Relaxed surfaces of ScHfSi2 (Amm2)

Miller indices refer to the conventional cell with roughly a = 3.7 Å, b = 3.8 Å, c = 9.8 Å. A slab's termination, or an adsorbate's site, needn't be the most stable one. Unless it was free, the lattice is the bulk crystal's, which may come from another functional.

A (001) slab with O added as an adsorbate (4 Hf, 1 O, 4 Sc and 8 Si atoms), relaxed in r2SCAN with the first 8 atoms held:
17
Lattice="3.7009 3.821 0 -3.7009 3.821 0 0 0 22.7005" pbc="T T F"
Sc 0 0 6.367
Sc 0 3.821 6.367
Si -1.85 1.91 6.8
Si 1.85 1.91 6.8
Si 0 1.91 8.458
Si 0 5.731 8.458
Hf -1.85 3.821 9.033
Hf 1.85 3.821 9.033
Sc 0 1.91 11.155
Sc 0 5.731 11.195
Si -1.85 3.821 11.776
Si 1.85 3.821 11.776
Si 0 0.199 13.349
Si 0 3.622 13.349
Hf -1.541 5.731 14.079
Hf 1.541 5.731 14.079
O 0 5.731 15.345

A (001) slab with O added as an adsorbate (4 Hf, 1 O, 4 Sc and 8 Si atoms), relaxed in r2SCAN with the first 8 atoms held:
17
Lattice="3.7009 3.821 0 -3.7009 3.821 0 0 0 22.7005" pbc="T T F"
Hf -1.85 1.91 6.438
Hf 1.85 1.91 6.438
Si 0 0 6.575
Si 0 3.821 6.575
Si -1.85 3.821 8.425
Si 1.85 3.821 8.425
Sc 0 1.91 9.033
Sc 0 5.731 9.033
Hf -1.849 3.821 11.149
Hf 1.851 3.821 11.2
Si 0.001 1.91 11.755
Si 0.001 5.731 11.755
Si -1.849 2.088 13.298
Si -1.849 5.554 13.298
Sc 0.334 3.821 14.238
Sc 3.368 3.821 14.238
O 1.851 3.821 15.411

A (001) slab (4 Hf, 4 Sc and 8 Si atoms), relaxed in r2SCAN with the first 8 atoms held:
16
Lattice="3.7009 3.821 0 -3.7009 3.821 0 0 0 22.7005" pbc="T T F"
Sc 0 0 6.367
Sc 0 3.821 6.367
Si -1.85 1.91 6.8
Si 1.85 1.91 6.8
Si 0 1.91 8.458
Si 0 5.731 8.458
Hf -1.85 3.821 9.033
Hf 1.85 3.821 9.033
Sc 0 1.91 11.182
Sc 0 5.731 11.184
Si -1.85 3.821 11.766
Si 1.85 3.821 11.766
Si 0 0 13.63
Si 0 3.821 13.63
Hf -1.85 1.91 13.767
Hf 1.85 1.91 13.767
